Relaxed surfaces of TlAlO2 (Ima2)

Miller indices refer to the conventional cell with roughly a = 5.7 Å, b = 7.8 Å, c = 5.5 Å. A slab's termination, or an adsorbate's site, needn't be the most stable one. Unless it was free, the lattice is the bulk crystal's, which may come from another functional.

A (110) slab (12 Al, 24 O and 12 Tl atoms), relaxed in r2SCAN:
48
Lattice="5.4129 0 0 0 9.6952 0 0 0 28.1924" pbc="T T F"
Tl 0.649 2.339 7.224
O 0.378 0.075 7.296
Tl 2.191 8.262 7.285
Al 5.321 9.566 8.972
O 3.609 0.145 9.325
O 3.087 3.003 9.328
Al 2.681 4.658 9.375
O 1.058 5.105 9.409
O 0.455 7.967 9.494
O 3.788 5.923 9.569
O 0.902 1.14 9.773
Al 2.632 1.434 10.036
Al 0.008 6.352 10.053
Tl 2.66 7.993 10.975
Tl 5.278 3.062 11.122
O 2.941 1.504 11.763
O 0.144 6.365 11.81
Tl 5.33 9.521 12.4
Tl 2.56 4.842 12.457
Al 2.668 1.503 13.505
Al 5.366 6.35 13.552
O 0.986 1.881 13.895
O 3.677 6.656 13.992
O 0.485 4.729 14.096
O 3.11 9.577 14.096
O 3.677 2.803 14.2
O 0.986 7.577 14.298
Al 5.366 3.108 14.64
Al 2.668 7.955 14.688
Tl 2.56 4.617 15.736
Tl 5.33 9.633 15.792
O 0.144 3.094 16.383
O 2.941 7.955 16.429
Tl 5.278 6.397 17.07
Tl 2.66 1.465 17.218
Al 0.008 3.107 18.14
Al 2.632 8.024 18.156
O 0.902 8.318 18.42
O 3.788 3.536 18.623
O 0.455 1.492 18.699
O 1.058 4.354 18.784
Al 2.681 4.801 18.817
O 3.087 6.456 18.864
O 3.609 9.314 18.867
Al 5.321 9.587 19.221
Tl 2.191 1.196 20.907
O 0.378 9.384 20.897
Tl 0.649 7.119 20.968

A (110) slab (6 Al, 12 O and 6 Tl atoms), relaxed in r2SCAN with the first 8 atoms held:
24
Lattice="5.4129 0 0 2.7064 4.8476 0 0 0 27.0494" pbc="T T F"
Al 5.397 3.286 11.797
O 3.714 3.703 12.098
O 5.768 1.655 12.369
O 6.42 4.455 12.639
Al 5.397 0.025 12.94
Tl 2.584 1.612 14.083
O 0.355 0 14.667
Tl 5.29 3.236 15.252
Al 2.777 1.631 7.629
O 3.266 0.017 7.731
O 1.141 2.021 7.667
O 3.87 2.887 7.916
Al 5.526 3.273 8.326
Tl 5.449 0.073 9.209
O 5.745 3.293 10.075
Tl 2.594 1.736 10.782
Al 7.995 4.841 16.363
O 3.581 0.461 16.463
O 2.852 3.22 17.022
O 0.872 1.089 17.338
Al 2.578 1.521 17.487
Tl 4.912 3.078 18.722
O 3.279 1.449 19.099
Tl 7.511 4.715 19.78

A (110) slab (20 Al, 40 O and 20 Tl atoms), relaxed in r2SCAN with the first 30 atoms held:
80
Lattice="5.4129 0 0 0 9.6952 0 0 0 37.3873" pbc="T T F"
O 3.714 2.682 14.367
O 1.007 7.529 14.367
Al 5.397 3.099 14.667
Al 2.69 7.946 14.667
Tl 2.584 4.686 15.81
Tl 5.29 9.533 15.81
O 0.355 3.074 16.395
O 3.061 7.922 16.395
Tl 2.584 1.462 16.98
Tl 5.29 6.31 16.98
Al 5.397 3.049 18.123
Al 2.69 7.897 18.123
O 3.714 3.466 18.423
O 1.007 8.314 18.423
O 0.355 1.419 18.694
O 3.061 6.266 18.694
O 1.007 4.219 18.965
O 3.714 9.066 18.965
Al 2.69 4.636 19.265
Al 5.397 9.483 19.265
Tl 2.584 1.375 20.408
Tl 5.29 6.223 20.408
O 3.061 4.611 20.992
O 0.355 9.459 20.992
Tl 5.29 2.999 21.577
Tl 2.584 7.847 21.577
Al 2.69 4.586 22.72
Al 5.397 9.434 22.72
O 3.714 0.156 23.02
O 1.007 5.003 23.02
Tl 0.728 2.401 7.236
O 0.476 0.148 7.345
Tl 2.275 8.313 7.341
Al 5.384 9.604 9.008
O 3.669 0.179 9.337
O 3.115 3.019 9.34
Al 2.728 4.676 9.39
O 1.112 5.14 9.369
O 0.495 7.988 9.493
O 3.842 5.923 9.651
O 0.96 1.137 9.875
Al 2.693 1.453 10.071
Al 0.077 6.372 10.057
Tl 2.706 8.006 11.017
Tl 5.318 3.109 11.152
O 3.064 1.546 11.79
O 0.294 6.378 11.809
Tl 5.365 9.579 12.412
Tl 2.554 4.828 12.517
Al 2.701 1.505 13.516
Al 5.388 6.358 13.532
O 1.018 1.923 13.837
O 3.7 6.716 13.888
O 0.397 4.729 14.1
O 3.076 9.568 14.089
O 3.076 2.965 23.299
O 0.397 7.803 23.287
O 3.7 5.817 23.499
O 1.018 0.914 23.55
Al 2.701 1.332 23.871
Al 5.388 6.174 23.855
Tl 2.554 7.705 24.87
Tl 5.365 2.954 24.975
O 3.064 1.291 25.597
O 0.294 6.154 25.578
Tl 5.318 9.424 26.236
Tl 2.706 4.527 26.37
Al 2.693 1.384 27.316
Al 0.077 6.16 27.33
O 0.96 1.701 27.513
O 3.842 6.61 27.736
O 0.495 4.545 27.895
O 1.112 7.393 28.018
Al 2.728 7.857 27.997
O 3.115 9.514 28.048
O 3.669 2.658 28.05
Al 5.384 2.929 28.38
O 0.476 2.689 30.042
Tl 2.275 4.219 30.046
Tl 0.728 0.436 30.151
